Relaxed structures from a DFT study of the I2 stacking fault on (0001) in a random wurtzite Al0.833Y0.167N alloy

They can include metastable forms and reference structures, such as a clean host or a free molecule. Learned potentials proposed many of the starting structures, and made any amorphous part.

The alloy (Al60N72Y12), relaxed in r2SCAN:
144
Lattice="9.6827 -5.5903 0 0 11.1806 0 1.6138 -0.9317 15.3636" pbc="T T T"
Al 6.375 -1.818 0.174
Al 1.667 0.838 0.209
Al 4.891 0.972 0.23
Al 8.03 0.986 0.214
Y 7.994 6.458 0.16
Al 3.143 9.292 0.23
Y 9.69 -1.79 0.332
Al 6.492 3.648 0.34
Al 9.707 3.636 0.279
Al 3.32 3.808 0.306
Al 1.637 6.566 0.295
Al 4.737 6.595 0.295
N 6.725 -2.036 2.044
N 1.459 0.744 2.074
N 8.111 0.981 2.144
N 5.078 1.052 2.108
N 2.997 9.158 2.117
N 9.62 3.726 2.205
N 3.252 3.969 2.16
N 4.793 6.586 2.2
N 6.513 3.79 2.265
N 1.523 6.501 2.256
N 8.071 -4.657 2.48
N 9.707 -1.89 2.567
Al 8.053 -0.85 2.75
Y 4.888 -1.032 2.777
Al 9.65 1.933 2.799
Al 6.553 1.954 2.838
Al 4.868 4.724 2.78
Al 3.129 7.392 2.818
Al 6.408 7.381 2.796
Al 1.544 10.157 2.783
Al 9.757 -3.851 2.869
Y 3.203 1.899 2.855
Al 1.678 4.676 2.889
Al 8.089 4.672 2.934
N 7.774 -0.696 4.571
N 10.065 -3.916 4.74
N 1.745 -0.983 4.73
N 9.642 2.152 4.728
N 4.827 4.602 4.727
N 6.169 7.332 4.712
N 3.127 7.361 4.741
N 6.467 2.007 4.78
N 1.856 4.46 4.767
N 8.092 4.756 4.9
Y 8.109 -2.828 5.044
N 4.846 -0.998 5.026
N 3.374 1.762 5.076
Y 9.707 0.035 5.336
Al 9.889 -5.666 5.389
Al 6.363 0.172 5.376
Al 3.274 5.513 5.409
Al 6.332 5.547 5.355
Al 4.689 8.281 5.418
Al 1.637 8.401 5.363
Al 3.289 -0.073 5.533
Al 1.779 2.698 5.507
Al 4.871 2.823 5.48
Al 8.052 2.916 5.468
N 8.266 -2.629 7.227
N 6.47 0.342 7.242
N 6.174 5.504 7.248
N 10.018 -5.713 7.302
N 4.599 8.209 7.29
N 1.641 8.31 7.288
N 3.337 -0.074 7.44
N 1.658 2.787 7.425
N 4.78 2.838 7.432
N 3.136 5.529 7.365
N 9.705 0.027 7.545
N 8.076 2.883 7.49
Y 8.094 6.456 7.83
Y 6.365 -1.761 7.908
Al 9.843 3.689 7.913
Al 4.688 6.468 7.949
Al 9.754 -1.843 8.017
Al 1.794 0.916 7.97
Al 8.081 0.933 7.972
Al 4.861 1.006 7.97
Al 3.192 3.743 8.04
Al 6.313 3.783 7.988
Al 1.615 6.522 8.005
Al 3.183 9.25 7.989
N 8.049 0.599 9.843
N 1.905 1.046 9.837
N 9.965 3.674 9.764
N 3.276 -1.864 9.92
N 9.671 -1.943 9.93
N 4.938 0.914 9.882
N 6.215 3.918 9.897
N 1.601 6.526 9.912
N 4.742 6.613 9.86
N 7.88 -4.545 10.006
N 3.174 3.791 10.027
N 6.389 -1.87 10.127
Y 8.085 2.732 10.312
Al 4.792 2.764 10.446
Al 9.709 -0.088 10.477
Al 3.344 0.002 10.487
Al 1.589 2.78 10.478
Al 3.206 5.701 10.49
Al 6.288 5.741 10.503
Al 1.714 8.355 10.522
Y 9.774 -5.518 10.631
Al 7.992 -2.748 10.591
Al 6.453 -0.056 10.61
Al 4.81 8.4 10.592
N 4.863 2.541 12.3
N 9.744 -0.05 12.421
N 3.225 -0.037 12.433
N 1.311 2.582 12.381
N 3.225 5.894 12.361
N 6.344 5.865 12.381
N 1.646 8.413 12.442
N 4.81 -2.702 12.515
N 7.987 -2.737 12.495
N 6.482 -0.01 12.535
N 8.31 2.62 12.489
Y 3.155 3.752 12.884
N 9.585 5.502 12.872
Al 9.567 -1.873 13.021
Y 6.528 3.754 13.043
Al 1.61 6.579 13.044
Al 7.924 -4.544 13.084
Al 6.406 -1.837 13.109
Al 1.627 0.852 13.102
Al 4.848 0.856 13.09
Al 8.142 0.856 13.084
Al 4.786 6.671 13.08
Al 3.207 9.32 13.065
Al 9.749 3.575 13.156
N 9.465 -1.729 14.904
N 1.835 0.861 14.922
N 7.771 6.669 14.94
N 8.063 0.936 14.994
N 9.717 3.397 15.017
N 1.636 6.46 14.995
N 4.782 6.551 15.004
N 3.196 9.265 14.975
N 6.357 -1.823 15.094
N 4.879 0.958 15.065
N 3.469 3.87 15.066
N 6.568 3.772 15.25

The alloy (Al60N72Y12), relaxed in r2SCAN:
144
Lattice="9.6827 -5.5903 0 0 11.1806 0 -1.6138 -0.9317 15.3766" pbc="T T T"
Y 8.014 6.444 0.101
Al 6.428 -1.823 0.173
Al 8.017 0.947 0.244
Al 4.891 1.032 0.178
Al 3.107 9.28 0.215
Al 1.652 0.832 0.257
Al 6.5 3.667 0.34
Y 0.047 3.797 0.258
Al 1.639 6.553 0.257
Al 0.022 9.181 0.288
Al 3.344 3.869 0.356
Al 4.774 6.635 0.351
N 5.069 1.164 2.029
N 6.787 -2.022 2.081
N 1.454 0.726 2.145
N 2.944 9.144 2.097
N 8.064 0.867 2.211
N 6.513 3.828 2.248
N 3.285 4.074 2.237
N 1.502 6.471 2.17
N -0.058 9.198 2.213
N 8.153 -4.747 2.342
N 4.867 6.69 2.302
N 0.147 3.615 2.424
Y 4.851 -0.953 2.489
Al 6.636 -3.777 2.821
Al 1.504 -1.054 2.81
Y 3.205 1.961 2.799
Al 6.527 2.008 2.803
Al -0.057 7.38 2.808
Al 3.058 7.386 2.768
Al 8.209 -1.029 2.852
Al 0.023 1.752 2.918
Al 8.136 4.624 2.86
Al 1.624 4.708 2.894
Al 4.914 4.818 2.853
N 6.751 -3.851 4.725
N 8.251 -1.105 4.738
N 4.612 -0.735 4.666
N 6.415 2.2 4.727
N 2.912 7.296 4.671
N -0.122 7.358 4.734
N 1.599 -0.986 4.77
N 1.579 4.61 4.802
N 8.198 4.619 4.778
N 0.125 1.773 4.854
N 4.863 4.813 4.864
N 3.232 2.022 5.017
Y 4.815 -2.863 5.174
Al 1.451 8.3 5.333
Al 8.219 -2.881 5.413
Al 0.072 -0.056 5.422
Al 3.138 0.127 5.395
Y 6.494 0.096 5.377
Al 8.092 2.83 5.376
Al 0.01 5.524 5.409
Al 3.095 5.55 5.365
Al 6.649 5.548 5.373
Al 1.59 2.82 5.498
Al 4.829 2.962 5.499
N 1.377 8.237 7.223
N 5.012 -2.693 7.337
N 3.215 0.265 7.274
N 8.093 2.713 7.298
N 2.936 5.503 7.257
N 6.792 5.467 7.289
N 8.113 -2.806 7.364
N 0.122 -0.058 7.351
N 1.504 2.816 7.439
N -0.112 5.537 7.365
N 4.849 2.891 7.518
N 6.461 0.013 7.584
Al 8.254 -4.671 7.926
Al 6.621 3.692 7.922
Y 4.865 6.393 7.89
Al 1.449 6.487 7.923
Al -0.042 9.265 7.948
Al 6.522 -1.866 8.024
Y 3.129 -1.804 7.999
Al 4.825 0.911 7.987
Al 8.057 0.931 8.023
Al 1.625 0.985 7.969
Al -0.061 3.743 8.033
Al 3.054 3.77 7.978
N 8.377 -4.537 9.801
N 6.74 3.688 9.773
N 1.514 6.631 9.848
N 6.447 -1.95 9.94
N 4.807 0.605 9.864
N 1.709 0.906 9.882
N 8.053 0.942 9.921
N 2.97 3.919 9.884
N 0.059 9.324 9.895
N -0.062 3.799 10.026
N 4.657 6.619 10.059
N 3.161 -1.871 10.199
Y 4.849 2.749 10.31
Al 1.558 2.76 10.437
Al 8.048 -2.813 10.475
Al 6.476 -0.088 10.474
Al 0.12 0.003 10.48
Al 8.174 2.773 10.517
Al -0.022 5.711 10.488
Al 3.048 5.735 10.515
Al 4.77 -2.757 10.619
Al 3.219 -0.049 10.646
Y 6.573 5.672 10.647
Al 1.574 8.402 10.624
N 1.637 2.538 12.289
N 7.768 -3.02 12.376
N 6.514 -0.052 12.414
N -0.002 -0.044 12.422
N 8.104 2.82 12.439
N 0.002 5.902 12.361
N 3.108 5.854 12.394
N 4.758 -2.739 12.519
N 5.069 2.63 12.493
N 3.247 -0.004 12.579
N 1.577 8.477 12.55
Y -0.067 3.754 12.861
N 6.361 5.496 12.879
Al 6.342 -1.872 13.018
Al 8.058 0.982 13.044
Al 8.095 -4.746 13.101
Al 3.18 -1.838 13.135
Al 1.602 0.869 13.109
Al 4.927 0.865 13.09
Y 3.285 3.752 13.082
Al 4.694 6.632 13.091
Al 1.562 6.663 13.1
Al -0.032 9.323 13.083
Al 6.522 3.564 13.156
N 6.245 -1.733 14.893
N -1.367 0.845 14.908
N 8.079 0.838 14.994
N 4.86 0.95 14.994
N 6.506 3.374 15.017
N 0.292 3.873 15.029
N 1.571 6.547 15.024
N 4.555 6.685 14.952
N -0.049 9.266 14.992
N 1.636 0.99 15.093
N 3.137 -1.817 15.157
N 3.36 3.816 15.294

The alloy (Al60N72Y12), relaxed in r2SCAN:
144
Lattice="9.6827 -5.5903 0 0 11.1806 0 0 1.8634 15.3634" pbc="T T T"
Y 8 6.463 0.131
Al 6.419 -1.803 0.202
Al 4.883 0.97 0.193
Al 3.098 9.278 0.21
Al 1.64 0.826 0.251
Al 8.034 0.943 0.254
Al 6.499 3.673 0.316
Y 0.057 3.803 0.254
Al 1.678 6.551 0.269
Al 4.781 6.643 0.332
Al 0.005 9.185 0.309
Al 3.354 3.845 0.351
N 5.053 1.026 2.046
N 6.78 -1.966 2.118
N 1.417 0.723 2.137
N 2.89 9.134 2.089
N 8.113 0.878 2.222
N 6.505 3.827 2.216
N 3.317 4.017 2.228
N 1.597 6.465 2.184
N 9.556 3.624 2.258
N 4.877 6.699 2.259
N 0.191 3.647 2.423
N 8.082 6.546 2.392
Y 4.791 -1.075 2.604
Al 6.506 1.974 2.705
Al 8.26 -1.009 2.845
Y 3.208 1.902 2.796
Al 4.921 4.822 2.81
Al 0.036 7.361 2.799
Al 3.137 7.398 2.815
Al 1.447 10.12 2.804
Al 0.02 1.789 2.904
Al 1.698 4.699 2.915
Al 8.058 4.724 2.868
Al 6.544 7.489 2.906
N 6.257 2.092 4.561
N 8.354 -1.083 4.739
N 0.203 7.243 4.695
N 3.18 7.384 4.737
N 1.496 10.149 4.743
N 4.558 -1.079 4.847
N 0.152 1.815 4.817
N 1.748 4.58 4.848
N 4.87 4.818 4.766
N 8.04 4.956 4.789
N 6.459 7.586 4.883
N 3.271 1.804 5.035
Y 6.454 -0.002 5.169
Al 8.256 -2.853 5.394
Al 3.062 -0.104 5.435
Y 8.139 2.853 5.373
Al 4.811 2.971 5.355
Al 0.153 5.489 5.412
Al 3.242 5.6 5.424
Al 1.625 8.297 5.384
Al 4.689 8.316 5.39
Al 0.027 11.202 5.408
Al 1.694 2.752 5.496
Al 6.44 5.73 5.465
N 4.871 3.141 7.228
N 8.382 -2.907 7.312
N 2.952 -0.17 7.306
N 6.618 0.174 7.321
N 1.495 8.319 7.347
N 4.526 8.269 7.273
N 0.015 11.108 7.322
N 1.722 2.755 7.404
N 0.04 5.577 7.362
N 3.141 5.61 7.384
N 6.45 5.687 7.493
N 8.089 2.819 7.581
Y 6.441 -1.944 7.837
Y 4.708 1.051 7.937
Al 8.21 6.489 7.924
Al 3.049 9.261 7.945
Al 1.549 0.883 7.987
Al 8.141 0.95 8.03
Al 0.168 3.724 7.951
Al 6.466 3.73 7.983
Al 9.677 3.73 8.024
Al 3.253 3.801 7.953
Al 1.564 6.529 8.008
Al 4.677 6.552 7.981
N 0.293 3.849 9.822
N 8.336 6.469 9.776
N 8.063 0.85 9.939
N 1.654 0.944 9.917
N 6.427 3.4 9.859
N 3.327 3.701 9.868
N 9.668 3.732 9.923
N 4.584 6.702 9.888
N 3.117 9.41 9.86
N 6.254 -1.756 10.009
N 1.556 6.583 10.012
N 4.764 0.93 10.149
Y 6.455 5.532 10.333
Al 3.172 5.549 10.437
Al 9.659 -0.016 10.48
Al 8.092 2.709 10.479
Al 1.729 2.802 10.482
Al 1.587 8.496 10.491
Al 4.663 8.528 10.498
Al 0.094 11.153 10.523
Y 8.157 -2.715 10.618
Al 3.183 0.016 10.6
Al 6.371 0.046 10.585
Al 4.835 2.742 10.632
N 3.252 5.322 12.286
N 9.383 -0.215 12.383
N 8.127 2.747 12.421
N 1.613 2.753 12.425
N 1.613 8.69 12.363
N 4.733 8.658 12.377
N 0.029 11.2 12.442
N 3.187 0.093 12.527
N 6.372 0.06 12.488
N 6.679 5.42 12.514
N 4.863 2.782 12.568
N 7.969 -2.885 12.859
Y 1.553 6.544 12.858
Al 7.95 0.923 13.013
Al 6.313 -1.742 13.081
Al 1.579 0.935 13.071
Al 4.792 0.945 13.119
Al 0.018 3.638 13.09
Al 3.22 3.653 13.107
Al 6.536 3.652 13.101
Al 9.675 3.776 13.052
Y 4.892 6.557 13.062
Al 3.179 9.461 13.077
Al 8.135 6.369 13.153
N 6.18 -1.681 14.942
N 7.857 1.063 14.892
N 0.234 3.64 14.902
N 6.467 3.729 15.016
N 8.12 6.186 15.012
N 1.919 6.662 15.021
N 0.025 9.223 15.011
N 3.196 9.347 14.994
N 1.552 12.056 14.984
N 4.739 0.951 15.124
N 3.255 3.764 15.093
N 4.972 6.613 15.267

The alloy (Al60N72Y12), relaxed in r2SCAN:
144
Lattice="9.6827 -5.5903 0 0 11.1806 0 -1.6138 0.9317 15.3823" pbc="T T T"
Y 8.009 6.436 0.128
Al 6.408 -1.824 0.221
Al 1.648 0.846 0.233
Al 4.876 0.985 0.175
Al 3.115 9.295 0.232
Al 8.043 0.959 0.261
Al 6.496 3.645 0.32
Y 0.073 3.796 0.252
Al 3.335 3.827 0.315
Al 1.674 6.565 0.274
Al 4.762 6.612 0.315
Al 0.02 9.201 0.271
N 5.03 1.083 2.012
N 1.41 0.787 2.115
N 2.931 9.184 2.126
N 6.758 -2.019 2.169
N 8.133 0.928 2.241
N 6.495 3.771 2.22
N 3.257 4.001 2.181
N 1.6 6.513 2.204
N 4.84 6.619 2.225
N -0.076 9.262 2.181
N 0.162 3.675 2.432
N 8.085 6.443 2.391
Y 4.827 -0.979 2.629
Al 6.493 1.933 2.749
Al 8.233 -0.965 2.82
Y 3.191 1.925 2.832
Al 4.88 4.736 2.769
Al 3.171 7.427 2.819
Al 6.511 7.352 2.836
Al 0.07 7.475 2.8
Al 1.458 10.197 2.784
Al -0.034 1.801 2.889
Al 8.079 4.608 2.862
Al 1.682 4.739 2.9
N 6.219 1.975 4.605
N 8.325 -0.968 4.67
N 1.52 -0.843 4.717
N 4.801 4.606 4.71
N 6.432 7.17 4.727
N 3.285 7.455 4.746
N 0.275 7.614 4.695
N 4.585 -0.804 4.839
N -0.022 1.859 4.79
N 8.065 4.568 4.782
N 1.721 4.702 4.826
N 3.14 1.884 5.077
Y 6.49 -1.895 5.331
Al 6.391 3.739 5.31
Al 4.815 6.389 5.316
Al 8.081 6.439 5.333
Al 3.059 9.338 5.291
Al 1.506 0.96 5.434
Al 4.798 0.995 5.391
Y 8.103 1.066 5.39
Al 0.134 3.727 5.357
Al 1.698 6.562 5.39
Al 0.022 9.377 5.384
Al 3.251 3.743 5.481
N 5.167 0.967 7.236
N 2.919 9.241 7.158
N 8.042 -4.625 7.269
N 1.339 1.056 7.321
N 6.484 3.679 7.267
N 0.096 3.805 7.322
N 4.818 6.219 7.256
N 1.58 6.523 7.332
N -0.098 9.351 7.332
N 3.268 3.685 7.427
N 6.7 -1.774 7.521
N 8.17 0.975 7.629
Al 6.523 5.52 7.823
Al 8.241 -2.766 7.947
Y 3.207 0.091 7.929
Al 4.943 2.714 7.891
Al 3.145 5.561 7.933
Y 4.773 8.33 7.897
Al 1.461 8.387 7.921
Al 1.605 2.824 7.96
Al 8.049 2.829 8.023
Al -0.099 11.209 7.968
Al 6.592 0.029 8.074
Al 0.038 5.606 8.051
N 6.695 5.529 9.702
N 8.377 -2.701 9.842
N 4.855 2.426 9.802
N 1.495 8.481 9.848
N 0.028 0.016 9.915
N 1.717 2.766 9.886
N 8.016 2.815 9.935
N 3 5.765 9.867
N 6.433 -0.076 9.987
N -0.022 5.632 10.068
N 4.62 8.499 10.068
N 3.161 -0.022 10.154
Y 4.847 4.55 10.32
Al 8.051 -0.962 10.505
Al 6.482 1.763 10.542
Al 0.126 1.866 10.517
Al 1.592 4.611 10.471
Al 8.141 4.649 10.514
Al -0.044 7.574 10.497
Al 3.032 7.588 10.526
Y 6.532 -3.664 10.614
Al 4.758 -0.891 10.65
Al 3.24 1.793 10.611
Al 1.564 10.271 10.6
N 1.674 4.394 12.312
N 7.777 -1.142 12.413
N 0.007 1.825 12.445
N 8.099 4.691 12.442
N 3.102 7.718 12.407
N -0.007 7.773 12.368
N 4.761 -0.876 12.541
N 1.577 -0.835 12.531
N 6.518 1.805 12.463
N 5.087 4.466 12.482
N 3.266 1.844 12.556
Y -0.04 5.62 12.853
N 6.349 7.357 12.858
Al 8.085 -2.886 13.098
Al 4.694 -2.685 13.105
Al 3.178 0.015 13.139
Al 6.344 -0.016 13.063
Al 1.622 2.718 13.104
Al 4.927 2.71 13.111
Al 8.063 2.853 13.065
Y 3.315 5.615 13.073
Al 1.556 8.539 13.099
Al -0.026 11.189 13.081
Al 6.522 5.432 13.151
N -1.39 2.704 14.908
N 4.566 -2.635 14.973
N 6.245 0.123 14.953
N 8.098 2.71 15.019
N 4.856 2.788 15.013
N 6.493 5.237 15.005
N 0.299 5.751 15.024
N 1.578 8.432 15.021
N -0.045 11.135 14.995
N 3.134 0.026 15.142
N 1.638 2.831 15.07
N 3.354 5.65 15.274

The alloy (Al60N72Y12), relaxed in r2SCAN:
144
Lattice="9.6827 -5.5903 0 0 11.1806 0 0 -1.8634 15.3865" pbc="T T T"
Y 8.022 6.435 0.138
Al 6.408 -1.826 0.233
Al 1.656 0.846 0.228
Al 4.881 0.978 0.152
Al 3.124 9.298 0.212
Al 8.046 0.952 0.264
Al 6.502 3.638 0.323
Y 0.086 3.798 0.252
Al 3.344 3.83 0.317
Al 1.683 6.564 0.264
Al 4.769 6.609 0.327
Al 0.026 9.2 0.271
N 5.035 1.069 1.986
N 1.426 0.783 2.102
N 2.933 9.198 2.097
N 6.752 -2.03 2.186
N 9.611 3.673 2.182
N 6.494 3.754 2.238
N 3.261 4.01 2.183
N 1.6 6.516 2.19
N 4.841 6.621 2.243
N 8.132 0.914 2.255
N 8.109 -4.744 2.412
N 0.173 3.667 2.425
Y 4.82 -0.975 2.641
Al 6.526 -3.847 2.848
Al 1.468 -0.98 2.779
Al 8.24 -0.991 2.821
Y 3.209 1.925 2.816
Al 6.479 1.906 2.756
Al 4.883 4.737 2.782
Al 0.071 7.475 2.787
Al 3.153 7.457 2.804
Al 0.005 1.794 2.893
Al 8.079 4.598 2.875
Al 1.681 4.747 2.9
N 6.182 1.908 4.622
N 6.461 -4.059 4.746
N 8.333 -1.022 4.667
N 1.532 -0.829 4.713
N 4.806 4.627 4.726
N 3.245 7.533 4.715
N 0.263 7.618 4.674
N 0.069 1.846 4.793
N 8.056 4.549 4.805
N 1.706 4.735 4.823
N 4.586 -0.782 4.853
N 3.168 1.939 5.033
Al 8.171 -4.735 5.311
Y 6.468 -1.935 5.288
Al 3.064 -1.777 5.347
Y 8.103 1.024 5.327
Al 6.369 3.665 5.29
Al 4.747 6.454 5.259
Al 0.147 3.704 5.374
Al 1.686 6.595 5.387
Al 0.038 9.372 5.36
Al 1.615 0.964 5.462
Al 4.732 0.985 5.482
Al 3.234 3.777 5.464
N 4.546 6.442 7.128
N 8.327 -4.555 7.239
N 6.436 3.417 7.239
N 2.921 -1.716 7.25
N 9.635 3.764 7.29
N 1.514 6.572 7.328
N 6.675 -1.865 7.437
N 4.864 0.875 7.438
N 1.667 1.005 7.378
N 0.094 3.762 7.353
N 3.199 3.754 7.387
N 8.059 0.885 7.563
Y 6.442 5.567 7.777
Al 0.119 0.044 7.913
Al 4.765 2.769 7.945
Al 8.125 2.755 7.923
Al 3.085 5.605 7.926
Al 8.22 -2.791 7.963
Y 4.711 -2.741 8.017
Al 6.503 -0.102 8.022
Al 3.191 0.031 7.958
Al 9.673 -0.009 8.006
Al 1.632 2.827 8
Al 1.499 8.424 7.951
N 0.261 0.1 9.81
N 8.328 2.796 9.787
N 8.085 -2.885 9.912
N 6.444 -0.364 9.919
N 3.309 -0.039 9.884
N 9.657 -0.019 9.924
N 4.63 2.968 9.88
N 3.121 5.704 9.851
N 1.65 8.401 9.901
N 1.582 2.849 10.021
N 6.236 5.74 9.97
N 4.76 -2.809 10.22
Y 6.487 1.769 10.346
Al 9.673 -3.753 10.483
Al 8.104 -1.053 10.536
Al 1.707 -0.926 10.499
Al 3.202 1.821 10.451
Al 1.593 4.773 10.498
Al 4.674 4.811 10.494
Al 0.082 7.436 10.514
Al 6.383 -3.674 10.618
Al 3.169 7.475 10.632
Al 4.831 -0.993 10.661
Y 8.113 4.774 10.651
N 3.275 1.6 12.296
N 9.388 -3.948 12.394
N 1.607 -0.973 12.434
N 4.744 4.935 12.386
N 1.625 4.965 12.37
N 0.032 7.469 12.445
N 6.391 -3.678 12.524
N 8.144 -1.005 12.463
N 6.692 1.676 12.51
N 3.185 7.545 12.55
N 4.867 -0.949 12.591
Y 1.565 2.816 12.856
N 7.962 4.564 12.891
Al 4.798 -2.786 13.131
Al 7.964 -2.82 13.068
Al 0.015 -0.093 13.104
Al 3.223 -0.073 13.106
Al 6.546 -0.088 13.111
Y 4.916 2.827 13.07
Al 0.005 5.636 13.067
Al 3.186 5.735 13.097
Al 6.315 5.705 13.13
Al 1.581 8.391 13.084
Al 8.139 2.635 13.161
N 0.232 -0.087 14.912
N 7.864 -2.683 14.962
N 6.483 -0.013 15.015
N 8.113 2.441 15.019
N 1.925 2.955 15.02
N 0.034 5.499 15.023
N 3.204 5.63 15.019
N 6.185 5.748 14.993
N 1.57 8.342 14.991
N 4.757 -2.776 15.13
N 3.253 0.041 15.069
N 4.978 2.855 15.281

The alloy (Al60N72Y12), relaxed in r2SCAN:
144
Lattice="9.6827 -5.5903 0 0 11.1806 0 1.6138 0.9317 15.3711" pbc="T T T"
Y 8.016 6.432 0.141
Al 6.408 -1.832 0.232
Al 1.639 0.837 0.244
Al 4.879 0.989 0.163
Al 3.114 9.291 0.217
Al 8.04 0.951 0.3
Al 6.493 3.638 0.335
Al 9.708 3.608 0.279
Y 0.082 3.792 0.299
Al 3.345 3.838 0.328
Al 1.687 6.563 0.268
Al 4.767 6.611 0.328
N 5.032 1.102 1.996
N 1.396 0.764 2.126
N 2.928 9.186 2.105
N 6.743 -2.038 2.19
N 9.621 3.664 2.182
N 6.483 3.764 2.242
N 3.275 4.024 2.191
N 1.628 6.519 2.184
N 4.846 6.625 2.237
N 8.129 0.913 2.321
N 8.096 6.413 2.407
N 9.86 -1.941 2.486
Y 4.805 -0.951 2.596
Y 3.172 1.936 2.788
Al 6.442 1.946 2.801
Al 9.797 1.885 2.778
Al 4.888 4.76 2.815
Al 6.526 7.322 2.848
Al 3.187 7.455 2.834
Al 1.475 10.182 2.808
Al 9.651 -3.829 2.941
Al 8.222 -1.029 2.858
Al 8.084 4.571 2.864
Al 1.701 4.762 2.898
N 8.271 -1.086 4.715
N 6.141 1.974 4.691
N 10.033 2.016 4.652
N 6.474 7.122 4.733
N 4.516 -0.678 4.78
N 8.079 4.468 4.772
N 4.823 4.68 4.765
N 1.726 4.782 4.791
N 3.333 7.546 4.769
N 1.547 10.327 4.757
N 9.654 -3.791 4.859
N 3.043 2.021 4.983
Y 6.32 -1.929 5.234
Y 8.142 1.033 5.169
Al 9.865 -1.871 5.312
Al 8.078 6.314 5.335
Al 4.614 1.08 5.434
Al 6.381 3.734 5.373
Al 9.747 3.733 5.367
Al 3.244 3.835 5.45
Al 4.83 6.474 5.382
Al 1.758 6.604 5.401
Al 3.111 9.413 5.394
Al 1.558 0.957 5.452
N 9.994 -1.744 7.234
N 8.331 0.967 7.34
N 4.579 1.098 7.327
N 6.464 3.666 7.35
N 9.714 3.673 7.3
N 8.059 6.191 7.277
N 4.801 6.534 7.322
N 1.718 6.584 7.35
N 3.135 9.364 7.34
N 6.234 -1.949 7.383
N 1.565 0.957 7.354
N 3.327 3.855 7.37
Y 8.152 -2.853 7.859
Al 9.841 0.023 7.923
Al 8.144 2.732 7.907
Al 1.782 2.848 7.896
Al 9.745 5.492 7.874
Al 6.371 5.564 7.906
Al 3.138 0.038 7.975
Al 4.825 2.853 7.964
Al 3.246 5.647 8
Al 1.602 8.392 7.956
Al 4.697 8.387 7.963
Y 6.41 0.112 8.055
N 9.913 5.492 9.744
N 8.057 2.446 9.826
N 1.892 2.894 9.798
N 6.213 5.764 9.845
N 9.681 -0.09 9.885
N 3.262 0.01 9.921
N 4.938 2.771 9.889
N 1.568 8.359 9.884
N 4.717 8.477 9.881
N 3.177 5.649 10.018
N 7.91 -2.699 10.056
N 6.394 -0.021 10.248
Y 8.051 4.56 10.349
Al 4.797 4.628 10.445
Al 9.702 1.744 10.499
Al 3.337 1.872 10.496
Al 1.585 4.628 10.468
Al 3.182 7.561 10.498
Al 6.287 7.594 10.497
Al 1.688 10.2 10.5
Y 9.786 -3.701 10.649
Al 4.788 -0.919 10.631
Al 8.016 -0.907 10.641
Al 6.458 1.809 10.65
N 4.875 4.401 12.293
N 3.216 1.825 12.43
N 9.742 1.791 12.44
N 1.306 4.437 12.381
N 6.345 7.722 12.387
N 3.215 7.758 12.371
N 1.636 10.26 12.435
N 8.003 -0.88 12.541
N 4.795 -0.842 12.549
N 8.297 4.469 12.509
N 6.483 1.856 12.583
N 9.583 -3.833 12.887
Y 3.161 5.608 12.857
Al 7.93 -2.69 13.106
Al 3.189 0.004 13.071
Al 6.408 0.011 13.123
Al 9.575 -0.021 13.07
Al 1.624 2.709 13.102
Al 4.831 2.726 13.102
Al 8.159 2.707 13.114
Y 6.519 5.621 13.07
Al 1.601 8.427 13.065
Al 4.788 8.527 13.086
Al 9.746 5.42 13.163
N 1.841 2.717 14.91
N 7.798 -2.64 14.975
N 9.485 0.115 14.968
N 8.099 2.78 15.015
N 9.723 5.231 15.017
N 3.525 5.743 15.023
N 1.638 8.289 15.027
N 4.814 8.424 15.003
N 3.176 11.135 14.981
N 6.366 0.025 15.136
N 4.857 2.836 15.071
N 6.589 5.651 15.267
